Relaxed structures: HfTa2AlC2

The amount of Ti in HfTa2AlC2 was varied, by putting it in place of one Hf atom in cells of 48 and 24 atoms. In each cell the atoms and the lattice relaxed.

HfTa2AlC2 (P63/mmc), relaxed in PBEsol (our DFT code):
{"group": "P6_3/mmc", "cell": {"a": 3.131, "c": 19.099}, "sites": [["Al", "2b", 0, 0, 0.25], ["C", "4f", "1/3", "2/3", 0.5732], ["Hf", "2a", 0, 0, 0], ["Ta", "4f", "1/3", "2/3", 0.1351]]}

HfTa2AlC2 (P63/mmc), relaxed in vdW-DF-cx (VASP):
{"group": "P6_3/mmc", "cell": {"a": 3.139, "c": 19.148}, "sites": [["Al", "2b", 0, 0, 0.25], ["C", "4f", "1/3", "2/3", 0.5731], ["Hf", "2a", 0, 0, 0], ["Ta", "4f", "1/3", "2/3", 0.1355]]}

HfTa2AlC2 (P63/mmc), relaxed in r2SCAN+SOC (our DFT code):
{"group": "P6_3/mmc", "cell": {"a": 3.145, "c": 19.177}, "sites": [["Al", "2b", 0, 0, 0.25], ["C", "4f", "1/3", "2/3", 0.5732], ["Hf", "2a", 0, 0, 0], ["Ta", "4f", "1/3", "2/3", 0.1355]]}

HfTa2AlC2 (P63/mmc), relaxed in HSE06 (our DFT code):
{"group": "P6_3/mmc", "cell": {"a": 3.14, "c": 19.181}, "sites": [["Al", "2b", 0, 0, 0.25], ["C", "4f", "1/3", "2/3", 0.5734], ["Hf", "2a", 0, 0, 0], ["Ta", "4f", "1/3", "2/3", 0.1355]]}

Ti substituting for Hf in HfTa2AlC2 (P63/mmc), 12.5% Ti, relaxed in r2SCAN (our DFT code):
{"group": "P-3m1", "cell": {"a": 6.277, "c": 19.15}, "sites": [["Al", "2c", 0, 0, 0.2493], ["Al", "6i", 0.0008, 0.5004, 0.7509], ["C", "2d", "1/3", "2/3", 0.0729], ["C", "2d", "1/3", "2/3", 0.4265], ["C", "6i", 0.1641, 0.3282, 0.9284], ["C", "6i", 0.1666, 0.3333, 0.5735], ["Hf", "1b", 0, 0, 0.5], ["Hf", "3e", 0, 0.5, 0], ["Hf", "3f", 0, 0.5, 0.5], ["Ta", "2d", "1/3", "2/3", 0.6361], ["Ta", "2d", "1/3", "2/3", 0.8662], ["Ta", "6i", 0.1659, 0.3317, 0.1342], ["Ta", "6i", 0.1667, 0.3334, 0.3638], ["Ti", "1a", 0, 0, 0]]}

Ti substituting for Hf in HfTa2AlC2 (P63/mmc), 12.5% Ti, relaxed in PBEsol (our DFT code):
{"group": "P-3m1", "cell": {"a": 6.247, "c": 19.063}, "sites": [["Al", "2c", 0, 0, 0.2493], ["Al", "6i", 0.0009, 0.5005, 0.751], ["C", "2d", "1/3", "2/3", 0.0728], ["C", "2d", "1/3", "2/3", 0.4265], ["C", "6i", 0.164, 0.328, 0.9286], ["C", "6i", 0.1666, 0.3332, 0.5735], ["Hf", "1b", 0, 0, 0.5], ["Hf", "3e", 0, 0.5, 0], ["Hf", "3f", 0, 0.5, 0.5], ["Ta", "2d", "1/3", "2/3", 0.6356], ["Ta", "2d", "1/3", "2/3", 0.8667], ["Ta", "6i", 0.1659, 0.3317, 0.1338], ["Ta", "6i", 0.1667, 0.3334, 0.3643], ["Ti", "1a", 0, 0, 0]]}

Ti substituting for Hf in HfTa2AlC2 (P63/mmc), 12.5% Ti, relaxed in r2SCAN+SOC (our DFT code):
{"group": "P-3m1", "cell": {"a": 6.274, "c": 19.141}, "sites": [["Al", "2c", 0, 0, 0.2493], ["Al", "6i", 0.0008, 0.5004, 0.7509], ["C", "2d", "1/3", "2/3", 0.0728], ["C", "2d", "1/3", "2/3", 0.4265], ["C", "6i", 0.1642, 0.3283, 0.9284], ["C", "6i", 0.1666, 0.3333, 0.5735], ["Hf", "1b", 0, 0, 0.5], ["Hf", "3e", 0, 0.5, 0], ["Hf", "3f", 0, 0.5, 0.5], ["Ta", "2d", "1/3", "2/3", 0.636], ["Ta", "2d", "1/3", "2/3", 0.8662], ["Ta", "6i", 0.1659, 0.3317, 0.1342], ["Ta", "6i", 0.1667, 0.3334, 0.3639], ["Ti", "1a", 0, 0, 0]]}

Ti substituting for Hf in HfTa2AlC2 (P63/mmc), 12.5% Ti, relaxed in HSE06 (our DFT code):
{"group": "P-3m1", "cell": {"a": 6.267, "c": 19.126}, "sites": [["Al", "2c", 0, 0, 0.2492], ["Al", "6i", 0.0012, 0.5006, 0.751], ["C", "2d", "1/3", "2/3", 0.073], ["C", "2d", "1/3", "2/3", 0.4263], ["C", "6i", 0.1637, 0.3273, 0.9286], ["C", "6i", 0.1666, 0.3332, 0.5737], ["Hf", "1b", 0, 0, 0.5], ["Hf", "3e", 0, 0.5, 0], ["Hf", "3f", 0, 0.5, 0.5], ["Ta", "2d", "1/3", "2/3", 0.6361], ["Ta", "2d", "1/3", "2/3", 0.8665], ["Ta", "6i", 0.1659, 0.3318, 0.1341], ["Ta", "6i", 0.1667, 0.3334, 0.3637], ["Ti", "1a", 0, 0, 0]]}

Ti substituting for Hf in HfTa2AlC2 (P63/mmc), 25% Ti, relaxed in r2SCAN (our DFT code):
{"group": "P-3m1", "cell": {"a": 3.132, "c": 38.175}, "sites": [["Al", "2c", 0, 0, 0.1219], ["Al", "2c", 0, 0, 0.374], ["C", "2d", "1/3", "2/3", 0.2848], ["C", "2d", "1/3", "2/3", 0.4631], ["C", "2d", "1/3", "2/3", 0.789], ["C", "2d", "1/3", "2/3", 0.9667], ["Hf", "1b", 0, 0, 0.5], ["Hf", "2c", 0, 0, 0.2479], ["Ta", "2d", "1/3", "2/3", 0.0639], ["Ta", "2d", "1/3", "2/3", 0.1794], ["Ta", "2d", "1/3", "2/3", 0.5684], ["Ta", "2d", "1/3", "2/3", 0.6837], ["Ti", "1a", 0, 0, 0]]}

Ti substituting for Hf in HfTa2AlC2 (P63/mmc), 25% Ti, relaxed in PBEsol (our DFT code):
{"group": "P-3m1", "cell": {"a": 3.118, "c": 37.973}, "sites": [["Al", "2c", 0, 0, 0.1217], ["Al", "2c", 0, 0, 0.3739], ["C", "2d", "1/3", "2/3", 0.2847], ["C", "2d", "1/3", "2/3", 0.4631], ["C", "2d", "1/3", "2/3", 0.7891], ["C", "2d", "1/3", "2/3", 0.967], ["Hf", "1b", 0, 0, 0.5], ["Hf", "2c", 0, 0, 0.2478], ["Ta", "2d", "1/3", "2/3", 0.0636], ["Ta", "2d", "1/3", "2/3", 0.1796], ["Ta", "2d", "1/3", "2/3", 0.5682], ["Ta", "2d", "1/3", "2/3", 0.684], ["Ti", "1a", 0, 0, 0]]}

Ti substituting for Hf in HfTa2AlC2 (P63/mmc), 25% Ti, relaxed in vdW-DF-cx (VASP):
{"group": "P-3m1", "cell": {"a": 3.126, "c": 38.087}, "sites": [["Al", "2c", 0, 0, 0.1218], ["Al", "2c", 0, 0, 0.3739], ["C", "2d", "1/3", "2/3", 0.2846], ["C", "2d", "1/3", "2/3", 0.4632], ["C", "2d", "1/3", "2/3", 0.789], ["C", "2d", "1/3", "2/3", 0.967], ["Hf", "1b", 0, 0, 0.5], ["Hf", "2c", 0, 0, 0.2478], ["Ta", "2d", "1/3", "2/3", 0.0638], ["Ta", "2d", "1/3", "2/3", 0.1794], ["Ta", "2d", "1/3", "2/3", 0.5683], ["Ta", "2d", "1/3", "2/3", 0.6838], ["Ti", "1a", 0, 0, 0]]}

Ti substituting for Hf in HfTa2AlC2 (P63/mmc), 25% Ti, relaxed in r2SCAN+SOC (our DFT code):
{"group": "P-3m1", "cell": {"a": 3.13, "c": 38.159}, "sites": [["Al", "2c", 0, 0, 0.122], ["Al", "2c", 0, 0, 0.374], ["C", "2d", "1/3", "2/3", 0.2848], ["C", "2d", "1/3", "2/3", 0.4631], ["C", "2d", "1/3", "2/3", 0.7889], ["C", "2d", "1/3", "2/3", 0.9667], ["Hf", "1b", 0, 0, 0.5], ["Hf", "2c", 0, 0, 0.2479], ["Ta", "2d", "1/3", "2/3", 0.064], ["Ta", "2d", "1/3", "2/3", 0.1795], ["Ta", "2d", "1/3", "2/3", 0.5683], ["Ta", "2d", "1/3", "2/3", 0.6837], ["Ti", "1a", 0, 0, 0]]}

Ti substituting for Hf in HfTa2AlC2 (P63/mmc), 25% Ti, relaxed in HSE06 (our DFT code):
{"group": "P-3m1", "cell": {"a": 3.126, "c": 38.131}, "sites": [["Al", "2c", 0, 0, 0.1216], ["Al", "2c", 0, 0, 0.3738], ["C", "2d", "1/3", "2/3", 0.2846], ["C", "2d", "1/3", "2/3", 0.463], ["C", "2d", "1/3", "2/3", 0.7893], ["C", "2d", "1/3", "2/3", 0.9671], ["Hf", "1b", 0, 0, 0.5], ["Hf", "2c", 0, 0, 0.2477], ["Ta", "2d", "1/3", "2/3", 0.0635], ["Ta", "2d", "1/3", "2/3", 0.1791], ["Ta", "2d", "1/3", "2/3", 0.5684], ["Ta", "2d", "1/3", "2/3", 0.6839], ["Ti", "1a", 0, 0, 0]]}
